Relaxed surfaces of Y5Zn2Bi (I4/mcm)

Miller indices refer to the conventional cell with roughly a = 8.2 Å, c = 12.9 Å. A slab's termination, or an adsorbate's site, needn't be the most stable one. Unless it was free, the lattice is the bulk crystal's, which may come from another functional.

A (001) slab (4 Bi, 20 Y and 8 Zn atoms), relaxed in r2SCAN+rVV10 with the first 16 atoms held:
32
Lattice="8.1097 0 0 0 8.1097 0 0 0 26.7949" pbc="T T F"
Y 0 0 10.872
Zn 2.932 1.123 10.872
Zn 6.986 2.932 10.872
Y 4.055 4.055 10.872
Zn 1.123 5.178 10.872
Zn 5.178 6.986 10.872
Y 5.303 1.248 12.701
Y 1.248 2.807 12.701
Y 6.862 5.303 12.701
Y 2.807 6.862 12.701
Bi 0 0 14.094
Bi 4.055 4.055 14.094
Y 2.807 1.248 15.487
Y 6.862 2.807 15.487
Y 1.248 5.303 15.487
Y 5.303 6.862 15.487
Bi 0 0 7.716
Bi 4.055 4.055 7.716
Y 5.436 1.381 8.96
Y 1.381 2.674 8.96
Y 6.728 5.436 8.96
Y 2.674 6.728 8.96
Y 0 0 17.349
Y 4.055 4.055 17.349
Zn 5.132 1.078 17.379
Zn 1.078 2.977 17.379
Zn 7.032 5.132 17.379
Zn 2.977 7.032 17.379
Y 2.714 1.341 19.12
Y 6.768 2.714 19.12
Y 1.341 5.396 19.12
Y 5.396 6.768 19.12

A (310) slab (8 Bi, 40 Y and 16 Zn atoms), relaxed in r2SCAN+rVV10:
64
Lattice="12.8877 0 0 -6.4439 12.8225 0 0 0 24.1372" pbc="T T F"
Zn 0 2.582 7.831
Y 4.685 2.98 7.907
Y 8.203 2.98 7.907
Y 4.524 7.293 8.003
Y 8.364 7.293 8.003
Zn 0 7.235 8.123
Y 6.444 10.316 8.149
Y 0 10.414 8.067
Bi -3.257 10.313 8.19
Bi 3.257 10.313 8.19
Zn 6.444 0.695 8.489
Y 1.875 0.474 8.639
Y 11.012 0.474 8.639
Zn 6.444 5.116 8.743
Y -1.777 4.832 8.821
Y 1.777 4.832 8.821
Zn 6.444 7.877 10.121
Y -1.818 8.057 10.229
Y 1.818 8.057 10.229
Y -1.819 12.333 10.513
Y 1.819 12.333 10.513
Zn 6.444 12.26 10.645
Y 0 2.568 10.835
Bi 3.226 2.568 10.829
Bi 9.662 2.568 10.829
Y 6.444 2.583 10.897
Y 4.563 5.629 11.016
Y 8.325 5.629 11.016
Zn 0 5.659 11.002
Y -4.619 9.984 11.236
Y 4.619 9.984 11.236
Zn 0 10.134 11.257
Zn 6.444 0.124 12.88
Y 1.825 0.274 12.901
Y 11.063 0.274 12.901
Y -1.881 4.629 13.122
Y 1.881 4.629 13.122
Zn 6.444 4.599 13.135
Y 0 7.675 13.24
Bi -3.218 7.69 13.308
Bi 3.218 7.69 13.308
Y 6.444 7.69 13.302
Zn 6.444 10.82 13.492
Y -1.819 10.747 13.624
Y 1.819 10.747 13.624
Y 4.626 2.201 13.908
Y 8.262 2.201 13.908
Zn 0 2.381 14.016
Y 4.667 5.426 15.316
Y 8.221 5.426 15.316
Zn 0 5.142 15.394
Y -4.568 9.784 15.498
Y 4.568 9.784 15.498
Zn 0 9.563 15.649
Bi -3.257 12.768 15.947
Bi 3.257 12.768 15.947
Zn 6.444 3.023 16.014
Y 6.444 12.764 15.988
Y 1.92 2.965 16.134
Y 10.967 2.965 16.134
Y 0 12.666 16.07
Y -1.759 7.278 16.23
Y 1.759 7.278 16.23
Zn 6.444 7.676 16.306

A (102) slab (10 Bi, 50 Y and 20 Zn atoms), relaxed in r2SCAN+rVV10:
80
Lattice="8.1097 0 0 0 20.7162 0 0 0 26.7878" pbc="T T F"
Y 2.719 7.957 7.827
Y 5.391 18.315 7.827
Zn 5.304 0.536 7.864
Zn 2.806 10.894 7.864
Y 6.681 3.159 8.169
Y 1.429 13.517 8.169
Bi 4.043 5.04 8.3
Y 7.993 10.262 8.267
Bi 4.066 15.398 8.3
Y 0.117 20.62 8.267
Y 6.664 6.969 8.713
Y 1.446 17.327 8.713
Y 2.952 2.088 9.047
Zn 5.022 9.481 8.975
Y 5.157 12.446 9.047
Zn 3.088 19.839 8.975
Y 1.2 5.036 10.13
Zn 0.977 8.041 10.091
Y 6.909 15.394 10.13
Zn 7.132 18.399 10.091
Y 5.402 0.204 10.659
Y 2.707 10.563 10.659
Bi 0.053 1.973 10.832
Bi 8.056 12.331 10.832
Y 3.948 7.139 10.881
Y 4.162 17.497 10.881
Y 5.294 3.856 11.218
Y 2.816 14.214 11.218
Y 6.727 9.321 11.484
Y 1.383 19.679 11.484
Zn 6.931 6.308 11.55
Zn 1.178 16.666 11.55
Zn 2.856 4.927 12.666
Zn 5.254 15.286 12.666
Y 2.823 1.925 12.751
Y 5.287 12.283 12.751
Y 1.121 7.372 13.014
Y 6.988 17.73 13.014
Y 0 4.009 13.394
Bi 3.963 9.188 13.394
Y 0 14.367 13.394
Bi 4.147 19.546 13.394
Y 6.988 0.645 13.773
Y 1.121 11.003 13.773
Y 5.287 6.093 14.036
Y 2.823 16.451 14.036
Zn 5.254 3.09 14.122
Zn 2.856 13.448 14.122
Zn 1.178 1.71 15.238
Zn 6.931 12.068 15.238
Y 6.727 9.055 15.304
Y 1.383 19.413 15.304
Y 2.816 4.162 15.569
Y 5.294 14.52 15.569
Y 4.162 0.879 15.906
Y 3.948 11.237 15.906
Bi 8.056 6.045 15.956
Bi 0.053 16.403 15.956
Y 2.707 7.813 16.128
Y 5.402 18.171 16.128
Y 6.909 2.981 16.658
Zn 0.977 10.335 16.697
Y 1.2 13.339 16.658
Zn 7.132 20.693 16.697
Y 5.157 5.929 17.741
Y 2.952 16.287 17.741
Zn 5.022 8.894 17.812
Zn 3.088 19.253 17.812
Y 1.446 1.049 18.075
Y 6.664 11.407 18.075
Bi 4.066 2.977 18.487
Y 7.993 8.113 18.521
Bi 4.043 13.335 18.487
Y 0.117 18.472 18.521
Y 1.429 4.859 18.619
Y 6.681 15.217 18.619
Zn 2.806 7.481 18.923
Zn 5.304 17.84 18.923
Y 5.391 0.061 18.961
Y 2.719 10.419 18.961

A (100) slab (6 Bi, 30 Y and 12 Zn atoms), relaxed in r2SCAN+rVV10:
48
Lattice="8.1097 0 0 0 12.8877 0 0 0 25.9055" pbc="T T F"
Zn 7.219 0 7.938
Y 1.385 1.891 7.854
Y 6.725 4.553 7.854
Zn 0.891 6.444 7.938
Y 6.725 8.335 7.854
Y 1.385 10.997 7.854
Y 4.32 0 8.689
Y 3.79 6.444 8.689
Bi 4.055 3.222 8.92
Bi 4.055 9.666 8.92
Zn 1.236 0 10.028
Zn 6.874 6.444 10.028
Y 6.921 1.829 10.209
Y 1.189 4.615 10.209
Y 1.189 8.273 10.209
Y 6.921 11.059 10.209
Y 2.841 1.817 11.664
Y 5.269 4.627 11.664
Y 5.269 8.261 11.664
Y 2.841 11.071 11.664
Zn 5.203 0 11.794
Zn 2.906 6.444 11.794
Y 0 0 12.953
Bi 0 3.222 12.953
Y 0 6.444 12.953
Bi 0 9.666 12.953
Zn 2.906 0 14.112
Zn 5.203 6.444 14.112
Y 5.269 1.817 14.241
Y 2.841 4.627 14.241
Y 2.841 8.261 14.241
Y 5.269 11.071 14.241
Y 1.189 1.829 15.697
Y 6.921 4.615 15.697
Y 6.921 8.273 15.697
Y 1.189 11.059 15.697
Zn 6.874 0 15.878
Zn 1.236 6.444 15.878
Bi 4.055 3.222 16.985
Bi 4.055 9.666 16.985
Y 3.79 0 17.217
Y 4.32 6.444 17.217
Zn 0.891 0 17.967
Zn 7.219 6.444 17.967
Y 6.725 1.891 18.051
Y 1.385 4.553 18.051
Y 1.385 8.335 18.051
Y 6.725 10.997 18.051

A (213) slab (8 Bi, 40 Y and 16 Zn atoms), relaxed in r2SCAN+rVV10 with the first 29 atoms held:
64
Lattice="8.6259 0 0 3.8122 17.7286 0 0 0 25.6921" pbc="T T F"
Bi 2.407 5.047 11.114
Y 8.086 0.258 11.175
Zn 6.72 6.288 11.423
Y 10.725 13.816 11.495
Zn 5.664 1.978 11.573
Y 5.353 11.975 11.586
Y 9.26 7.854 11.708
Y 8.626 16.693 11.807
Y 4.18 7.804 11.906
Y 8.086 3.683 12.028
Zn 7.776 13.68 12.041
Y 2.714 1.842 12.119
Zn 6.72 9.371 12.191
Y 5.353 15.4 12.439
Bi 2.407 10.611 12.5
Y 4.814 4.529 13.192
Y 8.086 11.387 13.946
Bi 11.033 16.176 13.885
Zn 6.72 17.417 14.194
Y 6.913 7.217 14.266
Zn 5.664 13.107 14.344
Y 1.541 5.375 14.357
Y 5.447 1.254 14.479
Y 4.814 10.094 14.578
Y 0.368 1.205 14.677
Zn 3.964 7.081 14.812
Y 8.086 14.812 14.799
Y 11.34 12.971 14.89
Zn 2.908 2.771 14.962
Y 0.017 0.039 7.858
Bi 6.127 11.68 8.35
Y 3.284 6.77 8.507
Y 2.156 2.906 8.78
Y 8.56 5.611 8.839
Y 5.37 0.821 8.946
Zn 9.606 8.467 8.933
Zn 10.519 12.964 8.868
Y 4.486 14.306 9.043
Zn 7.859 2.553 9.212
Y 7.991 14.403 9.206
Y 3.337 10.299 9.306
Zn 10.613 15.925 9.313
Y 6.516 8.483 9.361
Bi 6.287 17.186 9.597
Y 5.394 4.305 9.752
Y 8.606 11.116 10.258
Bi 7.318 4.008 15.257
Y 10.125 8.803 15.356
Y 4.86 15.653 16.146
Y 4.383 4.754 16.616
Bi 7.235 9.568 16.796
Zn 2.982 10.932 16.904
Y 3.155 0.538 17.014
Zn 1.969 6.361 17.048
Y 10.146 16.439 17.083
Y 5.562 12.371 17.151
Y 8.988 12.34 17.34
Zn 8.703 0.571 17.453
Y 1.162 3.427 17.54
Y 7.722 6.328 17.495
Y 4.315 8.264 17.477
Zn 2.962 13.735 17.523
Y 6.408 2.245 17.852
Bi 7.369 15.054 18.032

A (215) slab (10 Bi, 50 Y and 20 Zn atoms), relaxed in r2SCAN+rVV10 with the first 28 atoms held:
80
Lattice="14.3506 0 0 -2.8935 14.0559 0 0 0 25.5182" pbc="T T F"
Y 8.033 4.43 10.875
Bi 1.447 10.518 11.04
Y 1.086 13.872 11.036
Y -1.911 10.736 11.279
Y 9.768 13.093 11.565
Y 9.989 1.395 11.852
Bi 6.632 1.613 12.091
Y 4.099 12.315 12.095
Y 0.045 7.701 12.256
Zn 5.696 9.789 12.325
Zn 2.77 6.452 12.438
Y 11.399 4.566 12.499
Y 0.602 4.188 12.616
Y 4.155 3.811 12.733
Zn 12.785 1.924 12.793
Zn 6.965 12.643 12.907
Y 1.159 0.675 12.976
Bi 8.923 6.764 13.141
Y 8.562 10.117 13.137
Y 5.566 6.981 13.38
Y 2.893 9.339 13.666
Y 0.221 11.697 13.953
Y 11.575 8.561 14.196
Bi 11.215 11.914 14.191
Y 7.522 3.947 14.357
Zn -1.178 6.035 14.426
Zn 10.246 2.698 14.539
Y 4.525 0.811 14.6
Y 9.194 8.919 7.73
Bi 5.965 9.307 7.868
Y 6.027 6.127 7.981
Y 2.425 1.119 8.175
Zn 7.796 3.716 8.197
Y -0.032 11.766 8.313
Y 10.69 12.406 8.349
Zn 2.186 13.896 8.396
Zn 11.994 9.772 8.559
Y 3.551 11.327 8.578
Zn 8.963 6.099 8.706
Bi 11.145 0.396 8.88
Y 0.207 8.32 8.93
Y 10.739 3.651 9.008
Y 7.863 0.613 9.183
Y 5.154 2.879 9.392
Y 2.373 5.079 9.733
Bi -0.898 5.323 9.867
Y 6.978 11.52 10.025
Y 13.797 2.039 10.068
Zn 9.671 10.259 10.244
Zn -1.778 13.578 10.201
Y 3.871 8.322 10.358
Y 11.077 7.544 10.473
Y 7.473 7.982 10.499
Zn 5.182 5.69 10.679
Zn 2.366 2.344 10.799
Y 8.108 0.388 14.716
Y 11.628 0.072 14.854
Zn 2.994 12.169 14.918
Zn 0.072 8.884 15.019
Y 1.743 6.376 15.163
Y 5.689 10.929 15.197
Bi 2.052 3.071 15.383
Y 13.088 3.305 15.493
Y 10.36 5.539 15.847
Y 7.678 7.822 16.046
Y 4.857 4.866 16.196
Y 0.704 0.044 16.346
Bi 4.385 8.062 16.355
Zn 6.391 2.299 16.636
Y 9.116 11.154 16.659
Zn 0.579 12.924 16.732
Zn 10.474 8.558 16.84
Y 1.904 10.133 16.839
Y -1.689 10.704 16.936
Zn 7.739 4.736 17.033
Y -1.221 7.275 17.054
Y 9.412 2.295 17.252
Bi 6.708 13.162 17.359
Y 3.494 13.488 17.441
Y 3.679 1.692 17.695

A (312) slab (10 Bi, 50 Y and 20 Zn atoms), relaxed in r2SCAN+rVV10:
80
Lattice="8.6259 0 0 2.0032 20.6191 0 0 0 27.2137" pbc="T T F"
Bi 7.287 5.367 7.663
Y 3.904 0.314 8.037
Y 1.447 3.813 8.044
Zn 6.853 11.449 8.549
Y 6.505 8.43 8.6
Y 1.144 7.13 8.732
Y 3.836 11.993 8.676
Zn 3.784 15.047 8.824
Y 1.905 17.569 8.847
Y 6.705 2.366 9.036
Zn 8.522 19.985 9.054
Y 4.416 5.581 9.206
Zn 3.786 2.745 9.43
Bi 3.527 8.872 9.87
Y 9.208 10.459 9.938
Y 6.367 14.016 10.004
Y 9.978 14.088 10.141
Bi 4.271 19.221 10.117
Y 7.164 17.659 10.258
Zn 1.956 4.776 10.694
Y 1.396 1.692 10.804
Y 7.634 5.176 10.955
Zn 7.845 8.154 11.099
Y 5.896 10.721 11.169
Y 4.753 0.384 11.272
Zn 3.913 13.147 11.369
Y 4.009 16.188 11.462
Zn 9.667 16.614 11.62
Y 9.955 19.563 11.686
Y 4.296 3.776 12.185
Y 1.736 7.224 12.338
Bi 7.178 2.17 12.41
Y 5.262 7.384 12.41
Bi 8.25 12.464 12.449
Y 2.618 10.85 12.665
Zn 7.557 18.607 13.112
Y 7.317 15.631 13.168
Y 4.623 19.065 13.417
Zn 2.835 1.448 13.498
Y 1.002 3.93 13.607
Y 2.003 14.24 13.607
Zn 7.794 6.413 13.716
Y 8.01 9.415 13.797
Y 5.316 12.848 14.046
Zn 5.075 9.872 14.102
Y 10.014 17.63 14.548
Y 5.367 0.477 14.804
Bi 3.451 5.69 14.804
Bi 4.382 16.016 14.765
Y 0.267 0.637 14.876
Y 6.333 4.085 15.029
Y 2.677 8.917 15.527
Zn 2.965 11.866 15.593
Y 8.624 12.292 15.752
Zn 8.72 15.333 15.845
Y 5.876 7.476 15.941
Y 6.736 17.759 16.045
Zn 4.787 20.326 16.114
Y 2.995 2.685 16.259
Y 0.607 6.169 16.41
Zn 8.673 3.084 16.519
Y 5.469 10.821 16.955
Bi 8.361 9.259 17.097
Y 2.654 14.392 17.072
Y 6.265 14.464 17.21
Y 3.424 18.02 17.275
Bi 9.105 19.608 17.344
Zn 6.843 5.116 17.783
Y 6.213 2.28 18.008
Y 3.924 5.495 18.177
Zn 4.111 8.495 18.16
Y 2.101 10.911 18.366
Zn 8.848 13.432 18.39
Y 0.859 0.731 18.482
Y 8.797 16.487 18.538
Y 6.128 20.05 18.614
Zn 5.78 17.031 18.664
Y 0.556 4.047 19.17
Y 6.726 7.546 19.177
Bi 3.342 2.493 19.551

A (211) slab (12 Bi, 60 Y and 24 Zn atoms), relaxed in r2SCAN+rVV10:
96
Lattice="14.3506 0 0 3.3787 16.9178 0 0 0 25.7735" pbc="T T F"
Y 6.186 11.263 7.729
Zn 1.758 1.563 7.928
Zn 3.516 10.106 8.195
Zn 13.868 7.857 8.444
Y 14.945 10.719 8.449
Zn 15.58 16.393 8.378
Bi 6.134 0.221 8.518
Y 13.239 2.333 8.467
Bi 7.858 8.717 8.467
Y 11.078 8.845 8.94
Y 9.336 0.386 8.951
Y 5.62 6.355 9.077
Y 7.36 14.733 9.057
Y 10.85 14.352 9.248
Y 9.131 5.924 9.321
Y 1.662 4.254 9.504
Y 3.366 12.697 9.493
Y 3.988 16.273 9.479
Y 2.261 7.771 9.58
Y 14.376 14.219 9.89
Y 7.032 2.993 9.962
Y 12.669 5.732 9.984
Y 8.864 11.467 10.096
Bi 12.259 11.65 10.148
Bi 10.514 3.195 10.163
Y 3.474 1.21 10.318
Zn 4.368 4.072 10.542
Y 5.135 9.577 10.521
Zn 6.131 12.399 10.498
Zn 0.485 1.916 10.905
Zn 2.16 10.347 10.906
Y 12.073 0.46 11.11
Y 13.736 8.912 11.165
Zn 7.044 5.53 11.53
Zn 10.923 7.522 11.49
Zn 12.643 15.939 11.47
Zn 8.749 13.971 11.573
Y 8.1 8.299 11.819
Y 9.811 16.752 11.779
Bi 16.885 14.634 12.035
Bi 15.171 6.171 12.15
Y 5.906 14.871 12.201
Y 4.196 6.433 12.259
Y 14.781 12.065 12.537
Y 13.101 3.584 12.606
Y 11.44 13.616 12.811
Y 9.205 1.683 12.919
Y 2.291 3.43 12.887
Y 9.729 5.177 12.854
Y 3.981 11.889 12.887
Y 10.873 10.162 12.962
Y 5.833 3.276 13.167
Y 7.531 11.713 13.236
Y 0.387 0.427 13.514
Bi 3.762 0.689 13.623
Y 2.056 8.906 13.572
Bi 5.427 9.144 13.738
Y 12.502 7.025 13.994
Y 14.212 15.479 13.954
Zn 11.889 1.33 14.243
Zn 13.564 9.807 14.201
Zn 9.669 7.838 14.303
Zn 11.39 16.255 14.283
Y 8.576 14.865 14.608
Y 6.861 6.399 14.664
Zn 4.098 4.943 14.869
Zn 5.802 13.43 14.867
Zn 14.566 2.788 15.232
Zn 16.182 11.379 15.275
Y 17.177 14.201 15.253
Y 15.459 5.649 15.456
Bi 8.42 3.665 15.61
Bi 10.053 12.127 15.626
Y 13.449 12.31 15.678
Y 6.264 1.128 15.789
Y 11.901 3.867 15.812
Y 7.936 9.559 15.884
Y 5.701 16.006 16.193
Y 2.921 2.605 16.27
Y 3.974 7.504 16.294
Y 4.596 11.081 16.28
Y 9.802 0.936 16.453
Y 11.463 9.425 16.525
Y 13.313 0.505 16.696
Y 14.952 9.044 16.717
Y 9.597 6.473 16.822
Y 11.234 14.932 16.833
Y 5.695 4.527 17.306
Bi 12.8 6.639 17.255
Y 7.368 13.059 17.325
Bi 14.454 15.06 17.307
Zn 8.444 15.921 17.33
Zn 6.732 7.384 17.395
Zn 4.445 13.672 17.578
Zn 2.824 5.296 17.846
Y 16.126 12.514 18.045

A (314) slab (12 Bi, 60 Y and 24 Zn atoms), relaxed in r2SCAN+rVV10:
96
Lattice="8.6259 0 0 -1.0016 24.4855 0 0 0 27.1472" pbc="T T F"
Y 5.255 0.8 7.943
Y 2.825 21.094 7.932
Y 1.91 2.664 8.12
Y 3.19 6.672 8.247
Zn 5.489 22.516 8.294
Y -0.2 5.51 8.384
Y 3.669 17.513 8.55
Bi 1.376 23.897 8.524
Zn 7.649 2.579 8.552
Bi 6.06 11.521 8.584
Zn 0.899 8.311 8.814
Y 5.228 4.081 9.24
Y 6.434 8.286 9.273
Zn 1.875 12.791 9.262
Y 3.274 10.086 9.395
Y 7.974 14.151 9.607
Y 4.482 14.045 9.653
Y 0.534 18.251 9.78
Y 8.127 0.007 9.952
Zn 1.938 15.588 9.992
Y 5.773 20.108 9.958
Bi 6.22 16.829 10.326
Y -0.079 10.783 10.389
Zn 2.861 19.872 10.457
Y 3.884 23.033 10.539
Bi 2.298 4.666 10.644
Zn 5.707 1.567 10.753
Y 0.495 21.697 10.921
Zn 6.655 5.89 11.042
Y 2.762 1.357 11.194
Y 8.089 3.264 11.349
Y 0.594 7.359 11.494
Y 4.1 7.319 11.716
Y 5.311 11.433 11.897
Y 2.099 13.273 11.987
Y 3.328 17.398 12.043
Zn 6.68 8.788 12.18
Zn 7.764 13.112 12.345
Y -0.009 16.108 12.444
Bi 6.231 22.231 12.54
Bi 2.355 10.009 12.599
Zn 0.898 19.127 12.568
Y 4.763 3.902 12.696
Zn 1.914 23.419 12.992
Y 5.383 14.743 13.107
Y 6.576 18.929 13.155
Y 3.313 20.751 13.233
Y 5.446 0.476 13.523
Y 0.369 0.399 13.624
Y 1.501 4.609 13.914
Y 6.863 6.431 13.992
Y 8.057 10.617 14.04
Zn 2.9 1.941 14.156
Bi 2.459 15.352 14.548
Y 0.051 21.459 14.451
Bi 7.208 3.13 14.607
Zn 3.916 6.233 14.579
Y 4.823 9.253 14.703
Zn 5.676 12.249 14.802
Zn 6.76 16.573 14.968
Y 1.486 7.963 15.104
Y 2.715 12.088 15.16
Y -0.497 13.928 15.251
Y 0.714 18.042 15.431
Y 4.219 18.002 15.653
Y 5.351 22.096 15.798
Y 2.052 24.004 15.953
Zn 6.785 19.47 16.105
Y 4.319 3.663 16.226
Zn -0.894 23.793 16.394
Bi 2.515 20.694 16.504
Y 0.93 2.328 16.608
Zn 1.952 5.489 16.69
Bi 7.22 8.532 16.821
Y 4.893 14.577 16.758
Y 6.314 0.868 17.195
Y 7.666 5.253 17.19
Zn 2.875 9.772 17.155
Y 4.28 7.109 17.367
Y 5.465 11.21 17.54
Y 0.331 11.315 17.494
Y 1.54 15.275 17.752
Zn 2.939 12.57 17.886
Y 7.006 17.074 17.875
Y -0.414 21.279 17.908
Zn 3.915 17.049 18.333
Bi 3.438 1.463 18.623
Y 1.145 7.847 18.597
Bi 7.38 13.839 18.563
Zn 5.791 22.782 18.595
Y 5.014 19.851 18.764
Zn 7.951 2.844 18.853
Y 1.624 18.689 18.9
Y 2.904 22.696 19.027
Y 0.561 0.075 19.204
Y 1.989 4.266 19.215

A (114) slab (8 Bi, 40 Y and 16 Zn atoms), relaxed in r2SCAN+rVV10 with the first 26 atoms held:
64
Lattice="11.4688 0 0 5.7344 13.1551 0 0 0 26.1859" pbc="T T F"
Zn 14.336 9.271 11.237
Y 8.602 13.09 11.189
Y 6.837 4.76 11.673
Y 10.366 4.76 11.673
Bi 5.734 1.578 11.863
Bi 11.469 1.578 11.863
Y 5.734 8.156 11.863
Y 11.469 8.156 11.863
Y 12.571 11.551 12.054
Y 16.101 11.551 12.054
Y 2.867 3.222 12.538
Zn 8.602 7.041 12.49
Y 8.602 10.013 12.918
Zn 4.456 5.656 13.268
Zn 12.748 5.656 13.268
Y 8.602 1.299 13.618
Zn 8.602 4.271 14.046
Y 14.336 8.091 13.998
Y 6.837 12.916 14.482
Y 10.366 12.916 14.482
Y 5.734 3.156 14.672
Y 11.469 3.156 14.672
Bi 5.734 9.734 14.672
Bi 11.469 9.734 14.672
Y 6.837 6.552 14.863
Y 10.366 6.552 14.863
Zn 7.317 2.423 7.84
Zn 9.886 2.423 7.84
Y 8.602 11.425 8.166
Zn 2.867 1.155 8.606
Y 8.602 5.014 8.578
Y 4.774 9.606 8.949
Y 12.429 9.606 8.949
Y 11.61 13.119 8.936
Y 17.062 13.119 8.936
Bi 5.772 6.495 8.988
Bi 11.432 6.495 8.988
Y 4.745 3.342 9.236
Y 12.458 3.342 9.236
Zn 14.336 11.864 9.605
Y 8.602 8.174 9.835
Y 8.602 1.905 10.291
Zn 7.004 10.671 10.435
Zn 10.199 10.671 10.435
Y 2.867 6.345 10.67
Y 14.336 11.31 15.31
Zn 2.867 2.03 15.417
Y 2.867 4.963 15.854
Zn 7.03 0.631 16.087
Zn 10.174 0.631 16.087
Y 8.602 9.541 16.229
Y 8.602 3.184 16.743
Zn 8.602 12.602 16.917
Y 4.72 7.925 17.211
Y 12.483 7.925 17.211
Y 0.904 1.699 17.62
Y 4.83 1.699 17.62
Bi 5.851 4.85 17.579
Bi 11.352 4.85 17.579
Y 5.835 11.308 17.6
Y 11.368 11.308 17.6
Y 8.602 6.633 17.89
Zn 14.336 10.116 17.907
Y 14.336 13 18.365

A (112) slab (6 Bi, 30 Y and 12 Zn atoms), relaxed in r2SCAN+rVV10:
48
Lattice="8.6259 0 0 0 11.4688 0 0 0 28.1514" pbc="T T F"
Y 8.351 0.009 7.809
Y 1.547 2.989 8.427
Y 4.972 1.068 8.622
Zn 7.352 2.638 8.618
Y 5.191 4.66 8.657
Bi 2.346 5.844 9.708
Zn 6.615 10.145 9.711
Bi 2.243 11.37 9.714
Y 0.462 8.497 9.804
Zn 6.573 7.056 9.908
Y 4.137 8.615 9.915
Zn 5.63 2.872 10.922
Y 8.089 4.642 10.923
Y 8.096 1.147 11.013
Y 2.741 2.908 11.556
Y 4.823 5.767 11.927
Y 4.779 11.457 11.874
Y 6.911 8.628 12.368
Y 1.523 6.851 12.851
Zn 3.974 8.61 12.863
Y 1.531 10.365 12.879
Y 5.447 2.875 13.951
Bi 7.221 0.028 14.076
Zn 2.908 1.271 14.076
Zn 2.908 4.486 14.076
Bi 7.221 5.711 14.076
Y 0.368 2.875 14.2
Y 4.293 6.851 15.3
Zn 1.841 8.61 15.289
Y 4.284 10.365 15.272
Y 7.531 8.628 15.783
Y 0.993 5.767 16.225
Y 1.036 11.457 16.278
Y 3.074 2.908 16.595
Y 6.345 1.147 17.138
Zn 0.185 2.872 17.229
Y 6.353 4.642 17.229
Zn 7.869 7.056 18.243
Y 1.679 8.615 18.237
Y 5.353 8.497 18.347
Bi 3.469 5.844 18.443
Zn 7.827 10.145 18.441
Bi 3.573 11.37 18.438
Y 0.843 1.068 19.529
Zn 7.09 2.638 19.533
Y 0.624 4.66 19.494
Y 4.269 2.989 19.724
Y 6.09 0.009 20.342

A (211) slab (6 Bi, 30 Y and 12 Zn atoms), relaxed in r2SCAN+rVV10 with the first 18 atoms held:
48
Lattice="8.6259 0 0 -2.8105 14.0727 0 0 0 25.5848" pbc="T T F"
Zn 7.776 2.041 10.953
Zn -0.904 12.638 11.141
Y 1.002 10.161 11.436
Zn 2.908 7.684 11.731
Zn 5.664 4.208 11.92
Y 2.714 4.722 12.149
Bi 3.409 12.117 12.309
Y 5.353 1.295 12.552
Y 6.355 10.557 12.82
Y 5.447 6.943 13.14
Y 0 0 13.182
Y 0.368 7.13 13.223
Y -0.54 3.516 13.543
Y 0.462 12.778 13.811
Bi 2.407 1.956 14.054
Y 3.101 9.351 14.214
Zn 0.152 9.865 14.444
Zn 2.908 6.389 14.632
Zn 6.901 4.562 7.846
Y 0.226 2.292 7.953
Zn -0.985 13.934 8.463
Zn 1.926 10.408 8.688
Y -1.041 10.952 8.73
Bi 2.41 4.365 8.833
Y 1.511 7.485 9.206
Y 5.287 2.711 9.329
Y 4.869 6.21 9.554
Y 1.59 13.194 9.722
Y 5.16 13.357 9.8
Y 4.295 9.721 10.203
Y -0.515 4.912 10.442
Bi -1.427 8.186 10.505
Y 2.102 1.566 10.794
Y 4.813 3.925 14.973
Zn 6.85 1.428 15.274
Zn -1.862 12.109 15.451
Y 3.855 12.453 15.687
Bi 7.196 5.957 15.925
Y 6.272 9.298 16.035
Y 1.514 4.307 16.194
Y 4.309 0.871 16.531
Y 0.768 0.694 16.563
Y 0.975 7.858 16.686
Y 0.588 11.327 16.945
Y 4.205 6.559 17.172
Bi 3.402 9.737 17.527
Y 6.879 3.177 17.593
Zn 3.908 3.574 17.69
